Relaxed structures from a DFT study of a free-standing (112) film of 8 cation layers cut from tetragonal (P42/nmc) Hf0.5Zr0.5O2; indexed on a 3.6 × 3.6 × 5.2 Å cell, Hf and Zr in alternate planes, with 2 × (O replaced by 2 F) on each face per 37 Å² cell

They can include metastable forms, forms that only their symmetry keeps from distorting, and reference structures, such as a clean host or a free molecule. Many lattices were held, and may come from another functional. Learned potentials proposed many of the starting structures, and made any amorphous part.

A film (8 F, 8 Hf, 28 O and 8 Zr atoms), relaxed in r2SCAN+rVV10:
52
Lattice="5.0625 0 0 0 7.2434 0 0 0 30.3" pbc="T T F"
F 2.95 0.459 7.017
F 1.802 3.981 7.092
F 1.016 1.788 8.716
Hf 2.56 4.008 8.82
Zr 2.638 0.393 8.878
F 1.085 6.117 8.855
O 3.581 5.7 8.955
O 3.579 2.316 9.082
O 1.207 3.9 10.281
O 3.935 0.332 10.527
Hf 5.002 2.195 10.632
Zr 4.98 5.804 10.636
O 1.352 0.539 10.799
O 3.863 4.083 10.921
O 3.755 2.035 12.348
O 1.214 5.623 12.291
Hf 2.518 0.426 12.438
O 1.188 2.457 12.535
Zr 2.524 4.034 12.478
O 3.773 6.049 12.585
O 1.264 0.289 14.043
O 3.807 3.941 14.078
Zr 5.054 2.274 14.25
Hf 5.052 5.895 14.238
O 3.832 0.597 14.472
O 1.263 4.255 14.465
O 1.264 2.115 15.89
O 3.817 5.714 15.902
Zr 2.551 0.51 16.081
Hf 2.518 4.131 16.082
O 3.803 2.528 16.247
O 1.278 6.121 16.242
O 3.815 0.368 17.679
O 1.317 3.941 17.716
Hf 5.037 2.379 17.883
Zr 0.02 6.013 17.869
O 1.254 0.766 18.105
O 3.858 4.361 18.107
O 3.784 2.158 19.492
O 1.252 5.798 19.516
Zr 2.638 4.221 19.748
Hf 2.39 0.627 19.788
O 1.315 2.652 20.012
O 3.714 6.308 20.002
O 0.914 0.454 21.209
O 4.118 4.08 21.196
Zr 5.021 2.279 21.531
Hf 0.026 5.888 21.459
F 3.324 1.153 21.747
F 1.655 4.714 21.753
F 4.445 6.269 23.197
F 0.584 2.614 23.283

A film (8 F, 8 Hf, 28 O and 8 Zr atoms), relaxed in r2SCAN+rVV10:
52
Lattice="5.0625 0 0 0 7.2434 0 0 0 30.3" pbc="T T F"
F 2.929 0.646 7.022
F 2.108 3.738 7.1
O 3.819 5.793 8.735
Zr 2.569 0.282 8.834
F 0.857 1.636 8.752
Hf 2.573 4.269 8.85
O 1.331 5.918 8.987
F 3.508 2.357 9.072
O 1.323 3.724 10.366
O 3.873 0.351 10.479
Zr 5.05 5.884 10.523
Hf 0.026 2.172 10.704
O 3.869 4.152 10.762
O 1.308 0.528 10.855
O 1.198 5.6 12.248
O 3.731 2.073 12.287
Zr 2.529 4.039 12.382
Hf 2.535 0.42 12.466
O 1.175 2.432 12.559
O 3.746 6.031 12.575
O 1.249 0.259 14.046
O 3.787 3.928 14.037
Hf 5.044 5.868 14.18
Zr 5.045 2.288 14.266
O 3.799 0.621 14.415
O 1.252 4.256 14.439
O 1.291 2.124 15.862
O 3.859 5.704 15.872
Hf 2.523 4.137 16.041
Zr 2.562 0.51 16.067
O 3.833 2.549 16.223
O 1.344 6.094 16.256
O 3.91 0.393 17.593
O 1.358 3.92 17.712
Zr 0.039 6.004 17.832
Hf 5.043 2.365 17.881
O 1.318 0.775 18.078
O 3.892 4.354 18.103
O 3.764 2.135 19.471
O 1.233 5.808 19.507
Zr 2.611 4.219 19.701
Hf 2.353 0.626 19.813
O 1.285 2.645 19.996
O 3.692 6.32 19.969
O 0.876 0.455 21.22
O 4.08 4.077 21.162
Hf 5.053 5.879 21.432
Zr 4.989 2.29 21.52
F 1.612 4.694 21.726
F 3.287 1.174 21.751
F 4.373 6.251 23.158
F 0.534 2.628 23.278

A film (8 F, 8 Hf, 28 O and 8 Zr atoms), relaxed in r2SCAN+rVV10:
52
Lattice="5.0625 0 0 0 7.2434 0 0 0 30.3" pbc="T T F"
F 3.001 0.109 6.982
F 1.78 3.754 7.12
F 0.722 1.577 8.521
F 4.11 5.281 8.538
Zr 2.425 0.46 8.748
Hf 2.479 4.114 8.839
O 3.367 2.298 9.039
O 1.515 5.919 9.124
O 3.809 0.108 10.24
O 1.13 3.669 10.318
Hf 4.842 2.122 10.447
Zr 0.043 5.773 10.573
O 1.215 0.633 10.813
O 3.73 4.185 10.762
O 3.838 1.959 12.192
O 1.305 5.643 12.189
Hf 2.466 0.411 12.414
Zr 2.546 4.003 12.442
O 3.841 6.093 12.549
O 1.384 2.367 12.73
O 3.892 3.915 13.966
O 1.292 0.199 14.084
Zr 0.024 2.249 14.246
Hf 5.022 5.874 14.199
O 3.824 0.624 14.433
O 1.33 4.333 14.437
O 1.286 2.144 15.874
O 3.863 5.683 15.871
Zr 2.558 0.52 16.061
Hf 2.494 4.145 16.105
O 3.818 2.568 16.219
O 1.364 6.1 16.344
O 3.921 0.404 17.574
O 1.323 3.917 17.76
Hf 5.007 2.361 17.879
Zr 0.023 6.013 17.875
O 1.316 0.815 18.117
O 3.852 4.367 18.113
O 3.776 2.133 19.495
O 1.23 5.831 19.539
Zr 2.598 4.238 19.737
Hf 2.336 0.647 19.853
O 3.696 6.344 19.978
O 1.315 2.66 20.079
O 4.079 4.094 21.177
O 0.867 0.468 21.269
Hf 5.036 5.9 21.468
Zr 4.981 2.304 21.555
F 3.284 1.178 21.783
F 1.614 4.747 21.767
F 4.324 6.25 23.186
F 0.498 2.667 23.318

A film (8 F, 8 Hf, 28 O and 8 Zr atoms), relaxed in r2SCAN+rVV10:
52
Lattice="5.0625 0 0 0 7.2434 0 0 0 30.5" pbc="T T F"
F 2.967 0.156 7.019
F 1.775 3.722 7.182
F 0.655 1.494 8.587
F 4.011 5.366 8.615
Zr 2.392 0.428 8.796
Hf 2.432 4.113 8.914
O 3.301 2.279 9.135
O 1.445 5.916 9.168
O 1.011 3.674 10.295
O 3.708 0.09 10.38
Hf 4.8 2.111 10.514
Zr 0.015 5.754 10.657
O 3.652 4.201 10.831
O 1.137 0.598 10.886
O 1.31 5.6 12.249
O 3.853 1.965 12.293
Hf 2.489 0.41 12.393
Zr 2.624 4.004 12.605
O 3.862 6.094 12.665
O 1.412 2.377 12.762
O 1.468 0.174 14.149
O 4.034 3.914 14.056
Hf 0.064 5.891 14.265
Zr 0.163 2.257 14.367
O 1.471 4.357 14.529
O 4.05 0.6 14.607
O 1.512 2.168 15.901
O 3.998 5.654 15.974
Zr 2.692 0.513 16.135
Hf 2.592 4.122 16.242
O 3.994 2.593 16.355
O 1.496 6.1 16.444
O 3.933 0.389 17.745
O 1.324 3.92 17.838
Zr 0.088 6.009 17.899
Hf 5.016 2.358 18.11
O 1.313 0.802 18.212
O 3.835 4.414 18.254
O 3.665 2.171 19.618
O 1.117 5.811 19.671
Zr 2.543 4.259 19.849
Hf 2.267 0.657 19.988
O 1.175 2.679 20.124
O 3.539 6.336 20.211
O 3.976 4.095 21.336
O 0.769 0.488 21.368
Hf 4.961 5.9 21.59
Zr 4.921 2.339 21.707
F 3.186 1.27 21.918
F 1.48 4.648 21.886
F 4.312 6.288 23.326
F 0.443 2.61 23.481
